Relaxed point defects in AgGaCd2S2Se2 (Fmm2)

Each is one defect in a periodic cell, named by the atoms that it adds and removes. Nearby atoms may have rearranged, and its site needn't be the most stable one. Unless it was free, the lattice is the bulk crystal's, which may come from another functional.

One Cd vacancy (Ag8Cd15Ga8S16Se16, net moment 1.7 μB), relaxed in r2SCAN+rVV10:
63
Lattice="-8.3557 8.3943 0 -8.3557 -8.3943 0 25.067 0 11.2605" pbc="T T T"
Ag -8.347 -0.013 0.072
Ag -4.187 4.211 0.072
Ag -4.298 -4.212 0.191
Ag 0.12 0.015 0.191
S -1.936 -4.212 1.24
S -10.632 0.002 1.225
S -2.242 0.015 1.24
S -1.902 4.195 1.225
S -6.508 -4.354 1.331
S -6.068 -0.015 1.251
S 2.33 0.157 1.331
S -6.466 4.212 1.251
Cd -6.271 -2.205 2.57
Cd 2.093 -1.992 2.57
Cd -2.26 -6.311 2.706
Cd -2.089 -2.099 2.666
Cd -6.267 2.099 2.659
Cd -1.918 2.114 2.706
Cd -2.089 6.296 2.654
Se 0.268 1.988 4.125
Se 3.91 2.209 4.125
Se -0.054 -6.405 4.202
Se -4.203 -2.218 4.23
Se 4.162 -2.191 4.238
Se 0.025 -1.979 4.23
Se -4.124 2.208 4.202
Se 0.016 6.388 4.238
Ga 4.18 -4.197 5.545
Ga 8.354 0 5.545
Ga 0.034 0.066 5.512
Ga 4.144 4.131 5.512
Ag 4.215 0.107 5.639
Ag -0.037 4.091 5.639
Ag 12.524 0.002 5.695
Ag 8.365 4.195 5.695
S 6.091 -4.197 6.846
S 6.442 0 6.846
S 14.836 0.024 6.823
S 6.053 4.173 6.823
S 10.611 -4.19 6.853
S 1.923 -0.007 6.853
S 10.241 0.011 6.859
S 10.648 4.186 6.859
Cd 14.622 -2.099 8.217
Cd 10.445 -6.296 8.258
Cd 6.267 -2.099 8.291
Cd 10.439 -2.1 8.279
Cd 6.271 2.108 8.28
Cd 10.445 2.099 8.309
Cd 14.618 2.089 8.28
Cd 10.451 6.297 8.279
Se 16.7 -2.22 9.845
Se 12.545 -1.977 9.845
Se 12.53 -6.415 9.872
Se 8.356 -2.18 9.91
Se 12.543 1.999 9.886
Se 8.347 2.198 9.886
Se 16.715 2.218 9.872
Se 12.533 6.377 9.91
Ga 16.76 -4.192 11.246
Ga 12.485 -0.006 11.246
Ga 20.907 0.001 11.236
Ga 16.694 4.196 11.236
